Relaxed structures from a DFT study of a free-standing (101) film of 6 cation layers cut from polar orthorhombic (Pca21) Hf0.5Zr0.5O2; polar axis c, Hf and Zr in alternate planes, bare

They can include metastable forms, forms that only their symmetry keeps from distorting, and reference structures, such as a clean host or a free molecule. Many lattices were held, and may come from another functional. Learned potentials proposed many of the starting structures, and made any amorphous part.

A film (6 Hf, 24 O and 6 Zr atoms), relaxed in r2SCAN+rVV10:
36
Lattice="5.0387 0 0 0 7.3042 0 0 0 24.1" pbc="T T F"
O 4.575 2.913 6.98
O 2.364 5.744 7.145
O 2.105 2.011 7.179
Hf 1.339 0.163 7.5
Zr 1.013 4.069 7.502
O 4.969 5.926 7.584
Zr 3.621 2.186 8.659
O 0.207 0.986 8.948
O 2.611 0.17 9.04
O 2.421 3.928 8.984
Hf 3.606 5.631 9.067
O 4.952 3.906 9.356
O 4.703 6.382 10.639
O 2.715 2.094 10.678
Zr 1.251 0.328 10.854
Hf 1.4 3.706 10.941
O 2.329 5.586 10.855
O 0.279 2.04 11.516
O 2.45 0.23 12.471
O 0.27 4.525 12.459
Zr 3.714 5.765 12.557
Hf 3.673 1.831 12.747
O 2.673 3.689 12.664
O 4.871 0.101 13.224
Zr 1.27 3.812 14.298
O 2.563 5.661 14.313
O 4.602 2.684 14.412
O 2.25 1.775 14.483
Hf 1.241 7.295 14.872
O 0.107 5.46 15.05
O 2.175 3.825 16.061
O 0.084 0.754 16.248
Zr 3.654 2.07 16.194
Hf 3.529 5.318 16.199
O 2.639 7.131 16.457
O 4.359 3.66 17.12

A film (6 Hf, 24 O and 6 Zr atoms), relaxed in r2SCAN+rVV10:
36
Lattice="5.0387 0 0 0 7.3042 0 0 0 25.1" pbc="T T F"
O 1.964 5.966 6.985
O 4.558 3.334 7.738
O 2.115 2.107 7.843
Zr 1.235 4.272 7.833
Hf 1.338 0.217 8.111
O 0.07 5.92 8.582
Zr 3.65 2.385 9.305
O 2.347 4.279 9.512
O 2.569 0.003 9.629
O 0.118 1.067 9.562
Hf 3.813 5.665 10.082
O 4.777 3.88 10.443
O 2.525 2.211 11.092
Zr 1.393 0.442 11.49
O 4.825 6.49 11.601
Hf 1.347 3.775 11.712
O 2.424 5.568 11.748
O 0.316 1.988 12.383
O 2.596 0.355 13.098
O 0.264 4.504 13.356
O 2.671 3.575 13.469
Zr 3.755 5.815 13.455
Hf 3.812 1.842 13.714
O 4.846 0.091 14.311
Zr 1.334 3.773 15.124
O 2.585 5.656 15.16
O 2.303 1.673 15.386
O 4.651 2.685 15.394
Hf 1.238 7.257 15.888
O 0.172 5.397 16.024
O 2.22 3.764 16.893
Zr 3.666 2.026 17.15
Hf 3.564 5.245 17.109
O 0.14 0.769 17.273
O 2.69 7.05 17.405
O 4.313 3.618 18.115
